Relaxed crystal structures

V6MnGa (Pm-3), relaxed in r2SCAN:
{"group": "Pm-3", "cell": {"a": 4.726}, "sites": [["V", "6f", 0.2434, 0, 0.5], ["Mn", "1a", 0, 0, 0], ["Ga", "1b", 0.5, 0.5, 0.5]]}

Gd2Ti2O7 (Fd-3m), relaxed in r2SCAN:
{"group": "Fd-3m", "origin": 2, "cell": {"a": 10.176}, "sites": [["Gd", "16c", 0, 0, 0], ["Ti", "16d", 0.5, 0.5, 0.5], ["O", "8a", 0.125, 0.125, 0.125], ["O", "48f", 0.4225, 0.125, 0.125]]}
